Relaxed surfaces of ScZr4Te8 (C2/m)

Miller indices refer to the conventional cell with roughly a = 13.9 Å, b = 8.0 Å, c = 9.8 Å, beta = 135.1°. A slab's termination, or an adsorbate's site, needn't be the most stable one. Unless it was free, the lattice is the bulk crystal's, which may come from another functional.

A (110) slab (2 Sc, 16 Te and 8 Zr atoms), relaxed in r2SCAN:
26
Lattice="8.0115 0 0 1.9914 7.7994 0 0 0 24.8905" pbc="T T F"
Te 5.767 4.709 7.323
Te 4.691 0.9 7.409
Te 1.581 3.815 7.959
Te 2.58 7.629 8.015
Zr 7.127 2.267 8.117
Zr 8.057 6.289 8.199
Sc 4.129 3.147 9.198
Te 6.57 2.49 10.821
Te 7.532 6.394 10.864
Zr 1.175 3.962 10.98
Zr 2.124 7.744 10.968
Te 2.66 1.426 11.094
Te 3.737 5.346 11.094
Te 7.553 0.195 13.796
Te 8.468 4.074 13.797
Zr 2.069 1.676 13.922
Zr 3.018 5.459 13.91
Te 4.672 3.026 14.027
Te 5.634 6.93 14.069
Sc 8.075 6.273 15.693
Zr 4.147 3.131 16.692
Zr 5.077 7.153 16.774
Te 1.612 1.791 16.875
Te 2.611 5.605 16.931
Te 5.522 0.721 17.482
Te 6.438 4.711 17.568

A (001) slab (4 Sc, 32 Te and 16 Zr atoms), relaxed in r2SCAN:
52
Lattice="8.0496 0 0 -0.048 13.9699 0 0 0 28.84" pbc="T T F"
Sc -0.025 13.969 7.977
Te 3.985 4.707 9.144
Te 8.004 4.698 9.125
Te 1.969 8.165 9.136
Te 7.995 11.477 9.121
Te 3.951 11.574 9.145
Te 5.922 1.188 9.175
Te 5.978 8.141 9.196
Te 2.066 1.198 9.31
Zr 6.011 3.635 10.941
Zr 1.957 3.74 10.937
Zr -0.003 7.036 10.911
Zr 3.929 7.034 10.919
Zr 2.001 10.413 10.999
Zr 5.933 10.448 10.966
Zr 4.029 13.727 10.996
Zr 7.884 13.809 10.96
Te 3.961 2.298 12.596
Te 8.035 2.309 12.63
Te 5.991 5.89 12.738
Te 1.957 5.88 12.753
Te 3.996 9.271 12.805
Te 7.957 9.291 12.751
Te 5.958 12.728 12.805
Te 1.933 12.792 12.758
Sc 5.984 3.461 14.353
Sc 1.932 10.46 14.487
Te 1.959 1.192 16.035
Te 3.92 4.65 16.035
Te 5.984 1.129 16.082
Te 8.009 4.63 16.089
Te 1.926 8.03 16.102
Te 5.96 8.041 16.087
Te 3.955 11.623 16.244
Te 7.931 11.611 16.21
Zr 3.888 0.193 17.844
Zr 5.916 3.508 17.841
Zr 0.033 0.111 17.88
Zr 1.983 3.472 17.874
Zr 3.988 6.886 17.921
Zr 7.92 6.885 17.929
Zr 5.959 10.181 17.902
Zr 1.906 10.285 17.899
Te 5.85 12.722 19.53
Te 1.939 5.779 19.644
Te 3.966 2.346 19.694
Te 7.972 2.444 19.718
Te 5.948 5.756 19.704
Te 3.932 9.214 19.695
Te 7.962 9.223 19.715
Te 1.994 12.733 19.664
Sc 7.894 13.922 20.863

A (10-1) slab (3 Sc, 24 Te and 12 Zr atoms), relaxed in r2SCAN with the first 13 atoms held:
39
Lattice="8.0736 0 0 0 9.7829 0 0 0 28.2084" pbc="T T F"
Te 4.037 6.995 12.426
Te 0 6.902 12.465
Sc 0 0 12.884
Zr 2.134 4.891 12.884
Zr 5.94 4.891 12.884
Te 4.037 2.788 13.341
Te 0 2.881 13.302
Te 2.061 9.449 14.911
Te 6.013 9.449 14.911
Zr 4.037 7.282 15.312
Zr 0 7.424 15.382
Te 1.976 5.257 15.782
Te 6.098 5.257 15.782
Te 4.037 2.096 7.442
Te 0 2.084 7.453
Te 4.037 7.865 7.579
Te 0 7.837 7.905
Zr 1.917 0.074 8.146
Zr 6.156 0.074 8.146
Sc 4.037 4.948 8.194
Te 1.935 4.596 9.961
Te 6.138 4.596 9.961
Zr 0 2.428 10.425
Zr 4.037 2.597 10.456
Te 2.095 0.353 10.894
Te 5.978 0.353 10.894
Te 0 2.089 17.141
Te 4.037 2.029 17.198
Zr 1.919 9.739 17.78
Zr 6.154 9.739 17.78
Sc 4.037 4.938 17.856
Te 0 7.673 18.286
Te 4.037 7.798 18.268
Zr 0 2.483 19.844
Zr 4.037 2.403 19.949
Te 2.06 4.524 19.996
Te 6.014 4.524 19.996
Te 1.968 0.542 20.689
Te 6.105 0.542 20.689

A (111) slab (3 Sc, 24 Te and 12 Zr atoms), relaxed in r2SCAN with the first 18 atoms held:
39
Lattice="8.0496 0 0 2.0189 12.5769 0 0 0 26.4472" pbc="T T F"
Te 6.065 3.835 11.261
Te 2.027 3.882 11.255
Sc 6.068 6.744 11.343
Te 2.058 9.607 11.431
Te 6.071 9.653 11.426
Zr 4 11.557 12.346
Zr 8.147 11.491 12.359
Te 4.085 0.93 13.089
Te 8.046 0.98 13.142
Te 4.05 6.726 13.441
Te 8.138 6.676 13.388
Zr 2.006 8.742 14.171
Zr 6.154 8.676 14.184
Te 4.083 10.579 15.104
Te 8.095 10.626 15.098
Sc 2.067 0.912 15.186
Te 2.07 3.821 15.269
Te 6.107 3.774 15.274
Te 8.065 3.092 7.433
Te 3.992 2.999 7.535
Sc 8.04 0.35 7.796
Zr 2.059 4.786 8.713
Zr 5.966 4.761 8.666
Te 7.997 6.778 8.996
Te 4.043 6.822 9.14
Te 4.118 12.432 9.484
Te 7.999 12.499 9.55
Zr 3.971 1.928 10.332
Zr 8.135 1.909 10.313
Zr 4.138 5.811 16.205
Zr 8.064 5.809 16.196
Te 2.065 7.677 16.956
Te 6.103 7.737 17.014
Te 4.045 0.839 17.439
Te 8.151 0.836 17.446
Zr 6.098 2.849 17.814
Zr 2.069 2.894 17.873
Te 4.115 4.647 18.933
Te 8.079 4.653 18.929
